Relaxed point defects in Co2AlSi2 (P-3m1)

Each is one defect in a periodic cell, named by the atoms that it adds and removes. Nearby atoms may have rearranged, and its site needn't be the most stable one. Unless it was free, the lattice is the bulk crystal's, which may come from another functional.

Yb in place of one Co atom (Al14Co27Si28Yb), relaxed in r2SCAN:
70
Lattice="3.8935 0 -9.1666 7.7871 6.7438 0 1.9468 -10.1157 0" pbc="T T T"
Al 9.74 3.375 -9.141
Co 7.781 -4.5 -8.436
Co 11.701 -4.475 -8.432
Co 5.83 -1.113 -8.436
Co 9.758 -1.125 -8.431
Co 11.693 2.229 -8.432
Co 7.77 2.252 -8.398
Yb 5.819 -7.883 -8.087
Si 9.724 -5.622 -7.576
Si 3.893 -2.233 -7.593
Si 7.788 -2.248 -7.596
Si 9.759 1.117 -7.572
Si 5.847 -5.192 -7.535
Si 11.295 -2.47 -7.523
Si 6.207 0.905 -7.514
Si 3.83 -4.472 -6.17
Si 7.862 -4.468 -6.174
Si 5.827 -1.203 -6.173
Si 9.674 -1.072 -6.163
Si 7.845 2.292 -6.155
Si 9.747 5.548 -6.169
Si 5.841 -7.866 -5.701
Co 5.841 -5.658 -5.364
Co 11.712 -2.228 -5.356
Co 5.802 1.14 -5.351
Co 3.89 -2.259 -5.339
Co 7.787 -2.245 -5.346
Co 9.73 1.129 -5.322
Co 7.798 4.5 -5.329
Al 5.844 -3.381 -4.589
Al 9.74 -3.362 -4.58
Al 7.779 -0.001 -4.577
Al 3.871 -6.731 -4.516
Al 3.89 -0.024 -4.526
Al 5.86 3.382 -4.522
Al 9.734 3.372 -4.549
Co 3.907 -4.49 -3.855
Co 7.78 -4.496 -3.868
Co 1.94 -1.115 -3.853
Co 5.841 -1.119 -3.862
Co 7.781 2.233 -3.855
Co 9.737 -1.133 -3.843
Co 5.829 -7.863 -3.64
Si 3.881 -9.006 -2.956
Si 5.836 -5.593 -2.976
Si 3.901 -2.255 -3.015
Si 7.775 -2.261 -3.005
Si 5.864 1.107 -2.972
Si 9.72 1.138 -2.99
Si 7.787 4.511 -3.007
Si 3.891 -4.458 -1.623
Si 7.754 -4.529 -1.628
Si 1.99 -1.141 -1.623
Si 5.807 -1.15 -1.627
Si 9.734 -1.123 -1.622
Si 7.77 2.293 -1.622
Si 3.947 2.24 -1.504
Co 3.893 -2.244 -0.769
Co 7.781 4.453 -0.772
Co 1.952 -5.611 -0.731
Co 5.878 -5.591 -0.729
Co 7.775 -2.252 -0.739
Co 1.939 1.117 -0.684
Co 5.822 1.141 -0.726
Al 3.966 -6.694 -0.272
Al 9.727 -3.468 -0.31
Al 7.719 0.042 -0.311
Al 5.809 -3.38 -0.091
Al 1.948 -3.336 -0.09
Al 3.927 -0.022 -0.07

Yb in place of one Al atom (Al13Co28Si28Yb, net moment 0.7 μB), relaxed in r2SCAN:
70
Lattice="3.8935 0 -9.1666 7.7871 6.7438 0 1.9468 -10.1157 0" pbc="T T T"
Al 7.787 -6.732 -9.161
Al 5.851 -3.379 -9.163
Al 9.723 -3.378 -9.162
Co 5.836 -7.76 -8.39
Co 11.587 -4.553 -8.389
Co 7.787 -4.495 -8.425
Co 5.936 -1.177 -8.391
Co 9.714 -1.115 -8.419
Co 11.682 2.227 -8.421
Co 7.807 2.262 -8.42
Si 5.842 -5.59 -7.557
Si 9.709 -5.632 -7.555
Si 3.891 -2.343 -7.555
Si 7.811 -2.264 -7.555
Si 11.599 -2.2 -7.553
Si 9.735 1.125 -7.568
Si 5.924 1.172 -7.559
Si 5.841 -7.865 -6.175
Si 3.892 -4.514 -6.171
Si 7.787 -4.497 -6.172
Si 5.84 -1.123 -6.176
Si 9.718 -1.115 -6.17
Si 7.803 2.253 -6.173
Si 9.732 5.618 -6.172
Co 5.839 -5.611 -5.317
Co 3.896 -2.254 -5.324
Co 7.795 -2.254 -5.31
Co 11.675 -2.245 -5.318
Co 5.844 1.127 -5.328
Co 9.735 1.125 -5.325
Co 7.781 4.492 -5.311
Al 3.892 -6.744 -4.583
Al 5.842 -3.371 -4.584
Al 9.735 -3.374 -4.574
Al 3.893 0.002 -4.592
Al 7.785 -0.001 -4.582
Al 5.84 3.372 -4.583
Al 9.735 3.372 -4.584
Co 5.846 -7.864 -3.856
Co 5.832 -1.118 -3.856
Co 7.788 2.239 -3.85
Co 3.893 -4.497 -3.842
Co 7.784 -4.498 -3.839
Co 1.953 -1.127 -3.849
Co 9.731 -1.118 -3.843
Si 3.895 -8.99 -2.994
Si 5.825 -5.625 -2.994
Si 3.909 -2.257 -2.997
Si 7.787 -2.249 -2.991
Si 5.841 1.125 -2.995
Si 9.735 1.142 -2.995
Si 7.786 4.493 -2.992
Si 3.892 -4.497 -1.599
Si 7.703 -4.544 -1.608
Si 2.029 -1.172 -1.614
Si 5.816 -1.108 -1.611
Si 9.736 -1.029 -1.611
Si 7.785 2.218 -1.609
Si 3.918 2.26 -1.611
Co 7.691 -2.195 -0.775
Co 2.04 1.181 -0.778
Co 7.791 4.388 -0.776
Co 1.945 -5.598 -0.746
Co 5.821 -5.634 -0.747
Co 3.914 -2.257 -0.747
Co 5.84 1.123 -0.741
Yb 0 0 0
Al 3.905 0.006 -0.004
Al 7.777 0.007 -0.003
Al 5.84 3.36 -0.005

Yb in place of one Si atom (Al14Co28Si27Yb, net moment 0.7 μB), relaxed in r2SCAN:
70
Lattice="3.8935 0 -9.1666 7.7871 6.7438 0 1.9468 -10.1157 0" pbc="T T T"
Al 7.797 -6.741 -9.133
Al 3.89 -0.014 -9.136
Al 11.676 0.006 -9.136
Co 5.842 -7.871 -8.667
Co 7.797 -4.472 -8.429
Co 11.659 -4.518 -8.427
Co 5.855 -1.146 -8.43
Co 9.709 -1.126 -8.431
Co 7.816 2.24 -8.424
Co 11.675 2.278 -8.427
Si 9.73 -5.626 -7.564
Si 5.841 -5.387 -7.584
Si 11.486 -2.362 -7.587
Si 3.889 -2.241 -7.566
Si 7.786 -2.249 -7.576
Si 6.038 1.006 -7.583
Si 9.745 1.125 -7.567
Yb 5.843 -7.866 -6.373
Si 3.878 -4.485 -6.168
Si 7.804 -4.487 -6.168
Si 5.836 -1.146 -6.17
Si 9.718 -1.113 -6.179
Si 7.804 2.258 -6.166
Si 9.733 5.602 -6.169
Co 5.843 -5.5 -5.304
Co 7.782 -2.25 -5.324
Co 11.58 -2.311 -5.311
Co 3.886 -2.241 -5.318
Co 5.945 1.065 -5.304
Co 9.744 1.131 -5.323
Co 7.781 4.485 -5.316
Al 9.733 3.374 -4.57
Al 3.894 -6.739 -4.526
Al 9.703 -3.394 -4.55
Al 5.836 -3.336 -4.544
Al 3.892 -0.004 -4.524
Al 7.818 -0.014 -4.548
Al 5.844 3.372 -4.518
Co 9.731 -1.131 -3.863
Co 5.84 -7.867 -3.763
Co 3.888 -4.483 -3.83
Co 7.782 -4.489 -3.823
Co 1.934 -1.136 -3.83
Co 5.849 -1.121 -3.828
Co 7.803 2.246 -3.826
Si 3.896 -8.998 -2.989
Si 5.838 -5.614 -2.977
Si 7.784 -2.251 -2.985
Si 3.887 -2.247 -2.983
Si 5.845 1.125 -2.977
Si 9.737 1.135 -2.988
Si 7.79 4.491 -2.977
Si 9.733 -1.123 -1.672
Si 3.89 -4.499 -1.595
Si 7.788 -4.5 -1.589
Si 1.939 -1.121 -1.595
Si 5.846 -1.124 -1.595
Si 3.894 2.249 -1.567
Si 7.788 2.246 -1.59
Co 3.894 -2.247 -0.752
Co 1.949 -5.617 -0.746
Co 5.829 -5.625 -0.731
Co 7.782 -2.251 -0.745
Co 1.947 1.117 -0.743
Co 5.859 1.119 -0.731
Co 7.782 4.507 -0.736
Al 1.947 -3.361 -0.058
Al 5.83 -3.376 -0.056
Al 3.904 -0.006 -0.054
Al 5.84 3.372 -0.016
